Relaxed surfaces of RbSc3Ta2W2O16 (C2/m)

Miller indices refer to the conventional cell with roughly a = 10.8 Å, b = 6.2 Å, c = 11.4 Å, beta = 90.3°. A slab's termination, or an adsorbate's site, needn't be the most stable one. Unless it was free, the lattice is the bulk crystal's, which may come from another functional.

A (001) slab (32 O, 2 Rb, 6 Sc, 4 Ta and 4 W atoms), relaxed in r2SCAN:
48
Lattice="6.0481 0 0 -0.0415 10.4516 0 0 0 28.0166" pbc="T T F"
Rb 0.067 10.348 8.25
O 2.918 1.583 8.408
O 5.943 7.257 8.391
W 2.994 1.701 10.138
W 5.98 7.04 10.106
O 1.437 6.139 10.517
O 4.535 0.854 10.568
O 2.987 3.434 10.6
O 4.498 6.152 10.6
O 1.498 0.846 10.666
O 5.997 8.745 10.691
Sc 2.922 5.275 11.629
Sc 5.986 0.029 11.842
O 4.601 4.282 12.903
O 1.417 4.399 12.92
O 0.027 6.955 12.944
O 2.899 7.015 12.948
O 3.073 1.689 12.988
O 5.957 1.78 12.986
O 1.565 9.553 12.982
O 4.414 9.652 13.016
Ta 6.025 5.221 13.924
Sc 1.502 2.613 14.008
Ta 4.526 2.613 14.008
Ta 1.481 7.839 14.008
Sc 4.505 7.839 14.008
Ta 3.026 0.005 14.093
O 3.094 3.446 15.031
O 5.978 3.537 15.029
O 4.596 6.025 15.001
O 1.397 6.124 15.035
O 1.586 0.827 15.097
O 4.451 0.943 15.113
O 0.063 8.663 15.068
O 2.934 8.722 15.073
Sc 3.066 5.197 16.174
Sc 0.039 10.403 16.387
O 3.013 6.932 17.325
O 0.016 1.792 17.417
O 1.505 4.379 17.35
O 4.517 4.372 17.449
O 4.512 9.526 17.417
O 1.525 9.538 17.499
W 0.01 3.525 17.878
W 3.03 8.637 17.911
O 0.085 3.643 19.608
O 3.067 8.421 19.626
Rb 2.895 5.33 19.767

A (001) slab (64 O, 4 Rb, 12 Sc, 8 Ta and 8 W atoms), relaxed in r2SCAN with the first 54 atoms held:
96
Lattice="6.0481 0 0 -0.0415 10.4516 0 0 0 40.1331" pbc="T T F"
Ta 3.024 0 14.008
Sc 1.502 2.613 14.008
Ta 4.526 2.613 14.008
Ta -0.021 5.226 14.008
Ta 1.481 7.839 14.008
Sc 4.505 7.839 14.008
O 1.591 0.81 15.044
O 3.104 3.443 15.044
O 5.98 3.515 15.039
O 4.594 6.036 15.044
O 0.059 8.669 15.044
O 2.936 8.741 15.039
O 4.445 0.921 15.07
O 1.4 6.147 15.07
Sc 3.083 5.18 16.28
Sc 0.038 10.406 16.28
O 0.028 1.737 17.401
O 1.516 4.327 17.401
O 3.031 6.963 17.401
O 4.519 9.553 17.401
O 4.559 4.332 17.474
O 1.514 9.558 17.474
W 0.028 3.46 17.908
W 3.031 8.686 17.908
O 0.067 3.437 19.626
O 3.07 8.663 19.626
Rb 3.055 5.196 20.067
Rb 0.01 10.422 20.067
O 3.039 1.729 20.507
O -0.006 6.955 20.507
W 3.079 1.707 22.225
W 0.034 6.932 22.225
O 1.59 0.839 22.732
O 4.596 0.835 22.659
O 3.079 3.429 22.732
O 1.551 6.06 22.659
O 4.594 6.065 22.732
O 0.034 8.655 22.732
Sc 3.027 5.212 23.853
Sc -0.018 10.438 23.853
O 0.002 1.723 25.089
O 3.174 1.652 25.094
O 4.709 4.245 25.063
O 1.516 4.356 25.089
O 0.129 6.878 25.094
O 3.006 6.949 25.089
O 1.665 9.471 25.063
O 4.519 9.582 25.089
Sc 1.605 2.554 26.125
Ta 4.629 2.554 26.125
Ta 0.082 5.167 26.125
Ta 1.584 7.779 26.125
Sc 4.608 7.779 26.125
Ta 3.086 10.392 26.125
Rb 0.098 10.309 8.23
O 2.909 1.614 8.39
O 5.946 7.225 8.4
W 2.996 1.714 10.12
W 5.978 7.026 10.118
O 4.539 0.861 10.536
O 1.433 6.129 10.542
O 1.506 0.846 10.647
O 2.986 3.439 10.604
O 4.492 6.15 10.618
O 6 8.741 10.682
Sc 2.92 5.268 11.663
Sc 5.987 0.039 11.806
O 4.607 4.297 12.937
O 1.56 9.539 12.944
O 3.076 1.705 12.959
O 5.959 1.78 12.974
O 1.416 4.413 12.963
O 0.026 6.939 12.969
O 2.9 7.01 12.96
O 4.418 9.637 12.972
O 1.69 0.753 27.17
O 4.548 0.87 27.196
O 3.196 3.386 27.159
O 0.031 3.462 27.174
O 4.695 5.981 27.161
O 1.505 6.079 27.189
O 0.165 8.608 27.173
O 3.039 8.679 27.164
Sc 3.168 5.127 28.327
Sc 0.145 10.35 28.47
O 0.12 1.727 29.529
O 1.6 4.321 29.487
O 3.113 6.877 29.451
O 4.621 9.468 29.515
O 4.615 4.305 29.597
O 1.632 9.489 29.591
W 0.111 3.452 30.013
W 3.135 8.592 30.015
O 0.198 3.552 31.743
O 3.167 8.393 31.733
Rb 2.967 5.309 31.903
